Relaxed structures from a DFT study of Mn on Fe's site at the 1/2⟨111⟩ edge dislocation in Fe (Im-3m)

They can include metastable forms and reference structures, such as a clean host or a free molecule. Learned potentials proposed many of the starting structures, and made any amorphous part.

The defect in the perfect supercell (Fe215Mn, net moment 479.5 μB), relaxed in RPBE with the first 40 atoms held:
216
Lattice="19.8285 0 0 9.9143 18.2137 3.5052 0 0 7.0104" pbc="T T T"
Fe 12.393 0 0
Fe 13.219 0 2.337
Fe 13.219 8.095 2.337
Fe 8.262 12.142 2.337
Fe 10.74 12.142 2.337
Fe 13.219 12.142 2.337
Fe 15.698 12.142 2.337
Fe 12.393 2.024 3.505
Fe 12.393 6.071 3.505
Fe 12.393 10.119 3.505
Fe 19.829 14.166 3.505
Fe 22.307 14.166 3.505
Fe 24.786 14.166 3.505
Fe 11.567 0 4.674
Fe 11.567 8.095 4.674
Fe 9.088 12.142 4.674
Fe 11.567 12.142 4.674
Fe 14.045 12.142 4.674
Fe 16.524 12.142 4.674
Fe 21.481 16.19 4.674
Fe 23.96 16.19 4.674
Fe 10.74 10.119 5.842
Fe 13.219 10.119 5.842
Fe 18.176 14.166 5.842
Fe 20.655 14.166 5.842
Fe 23.133 14.166 5.842
Fe 25.612 14.166 5.842
Fe 12.393 8.095 7.01
Fe 9.914 12.142 7.01
Fe 12.393 12.142 7.01
Fe 14.871 12.142 7.01
Fe 22.307 16.19 7.01
Fe 11.567 10.119 8.179
Fe 14.045 10.119 8.179
Fe 19.002 14.166 8.179
Fe 21.481 14.166 8.179
Fe 23.96 14.166 8.179
Fe 26.438 14.166 8.179
Fe 20.655 16.19 9.347
Fe 23.133 16.19 9.347
Fe 4.957 0.002 0.001
Fe 7.437 -0.002 0
Fe 9.916 -0.001 0
Fe 14.87 -0.001 -0.001
Fe 17.349 -0.001 -0.001
Fe 1.646 2.01 1.172
Fe 4.127 2.028 1.167
Fe 6.607 2.023 1.17
Fe 9.09 2.023 1.169
Fe 11.568 2.023 1.169
Fe 14.044 2.023 1.168
Fe 16.519 2.022 1.167
Fe 19.001 2.023 1.166
Fe 4.126 6.066 1.168
Fe 6.607 6.071 1.17
Fe 9.091 6.072 1.17
Fe 11.568 6.072 1.169
Fe 14.044 6.072 1.168
Fe 21.474 6.086 1.172
Fe 3.306 -0.001 2.333
Fe 5.784 -0.002 2.336
Fe 8.263 -0.001 2.337
Fe 10.741 -0.001 2.337
Fe 15.696 -0.001 2.337
Fe 5.784 4.047 2.341
Fe 8.266 4.047 2.34
Fe 10.742 4.047 2.338
Fe 13.218 4.048 2.336
Fe 15.695 4.048 2.335
Fe 18.177 4.048 2.332
Fe 20.657 4.048 2.32
Fe 5.784 8.095 2.337
Fe 8.263 8.095 2.337
Fe 10.741 8.096 2.337
Fe 15.696 8.097 2.337
Fe 18.173 8.098 2.337
Fe 20.651 8.104 2.341
Fe 23.134 8.095 2.333
Fe 18.176 12.144 2.338
Fe 20.654 12.145 2.337
Fe 3.311 4.048 2.356
Fe 2.479 2.022 3.505
Fe 4.954 2.026 3.505
Fe 7.437 2.023 3.507
Fe 9.916 2.023 3.506
Fe 14.87 2.023 3.504
Fe 17.349 2.023 3.503
Fe 19.831 2.027 3.504
Fe 4.954 6.068 3.506
Fe 7.437 6.072 3.507
Fe 9.916 6.072 3.506
Fe 14.87 6.072 3.505
Fe 17.349 6.072 3.503
Fe 19.831 6.069 3.505
Fe 22.307 6.072 3.505
Fe 7.437 10.12 3.505
Fe 9.915 10.119 3.505
Fe 14.871 10.12 3.505
Fe 17.349 10.12 3.506
Fe 19.826 10.125 3.508
Fe 22.307 10.122 3.505
Fe 24.788 10.125 3.502
Fe 9.914 14.164 3.506
Fe 12.393 14.163 3.505
Fe 14.872 14.164 3.505
Fe 17.351 14.165 3.505
Fe 27.264 14.165 3.506
Fe 12.393 18.211 3.505
Fe 1.652 0 4.678
Fe 9.09 -0.002 4.673
Fe 14.044 -0.001 4.673
Fe 16.523 -0.001 4.673
Fe 19.002 -0.001 4.674
Fe 4.129 4.046 4.689
Fe 6.608 4.047 4.678
Fe 9.091 4.047 4.675
Fe 11.568 4.047 4.674
Fe 14.044 4.048 4.672
Fe 16.52 4.048 4.67
Fe 19.001 4.048 4.669
Fe 21.474 4.047 4.653
Fe 6.613 8.097 4.673
Fe 9.09 8.096 4.674
Fe 14.044 8.096 4.673
Fe 16.522 8.096 4.673
Fe 19.001 8.096 4.674
Fe 21.48 8.095 4.678
Fe 23.963 8.104 4.67
Fe 6.61 12.143 4.673
Fe 19.001 12.145 4.675
Fe 21.48 12.145 4.674
Fe 23.96 12.145 4.673
Fe 9.087 16.188 4.674
Fe 11.566 16.184 4.674
Fe 14.046 16.187 4.672
Fe 16.525 16.188 4.673
Fe 19.003 16.189 4.673
Fe 26.437 16.189 4.673
Fe 3.311 2.008 5.838
Fe 5.785 2.022 5.844
Fe 8.266 2.021 5.843
Fe 10.742 2.023 5.842
Fe 13.218 2.023 5.841
Fe 15.695 2.023 5.841
Fe 18.179 2.024 5.84
Fe 20.659 2.029 5.842
Fe 3.31 6.085 5.838
Fe 5.784 6.071 5.844
Fe 8.266 6.073 5.843
Fe 10.742 6.072 5.842
Fe 13.218 6.072 5.841
Fe 15.695 6.072 5.841
Fe 18.179 6.071 5.84
Fe 20.659 6.066 5.843
Fe 5.784 10.121 5.842
Fe 8.263 10.119 5.842
Fe 15.697 10.12 5.842
Fe 18.175 10.121 5.842
Fe 20.654 10.121 5.843
Fe 23.134 10.124 5.841
Fe 8.261 14.165 5.843
Fe 10.74 14.163 5.842
Fe 13.22 14.164 5.842
Fe 15.699 14.163 5.841
Fe 10.737 18.205 5.846
Fe 28.087 18.211 5.842
Fe 0.001 0.002 7.008
Mn 2.478 4.046 7.01
Fe 4.975 4.047 7.018
Fe 7.447 4.047 7.013
Fe 9.922 4.047 7.012
Fe 12.393 4.048 7.01
Fe 14.864 4.048 7.009
Fe 17.338 4.048 7.007
Fe 19.81 4.048 7.003
Fe 4.956 8.092 7.012
Fe 7.437 8.095 7.011
Fe 9.916 8.096 7.011
Fe 14.87 8.096 7.01
Fe 17.349 8.096 7.01
Fe 19.829 8.093 7.009
Fe 22.307 8.097 7.01
Fe 7.436 12.143 7.01
Fe 17.349 12.143 7.011
Fe 19.828 12.144 7.011
Fe 22.307 12.145 7.011
Fe 24.786 12.144 7.01
Fe 9.912 16.183 7.013
Fe 12.393 16.186 7.01
Fe 14.874 16.183 7.007
Fe 17.352 16.188 7.01
Fe 19.829 16.189 7.01
Fe 24.785 16.189 7.011
Fe 27.263 16.188 7.011
Fe 16.519 6.073 8.178
Fe 19.001 6.072 8.177
Fe 6.611 10.12 8.178
Fe 9.089 10.119 8.179
Fe 16.523 10.12 8.179
Fe 19.001 10.121 8.179
Fe 21.48 10.124 8.179
Fe 23.96 10.121 8.178
Fe 9.087 14.163 8.18
Fe 11.566 14.164 8.179
Fe 14.046 14.163 8.178
Fe 16.524 14.164 8.178
Fe 14.049 18.204 8.175
Fe 16.527 18.21 8.178
Fe 23.134 12.145 9.347
Fe 25.613 12.145 9.346
Fe 10.74 16.187 9.348
Fe 13.22 16.184 9.347
Fe 15.699 16.187 9.347
Fe 18.177 16.189 9.347
Fe 25.611 16.189 9.347
Fe 28.09 16.188 9.348
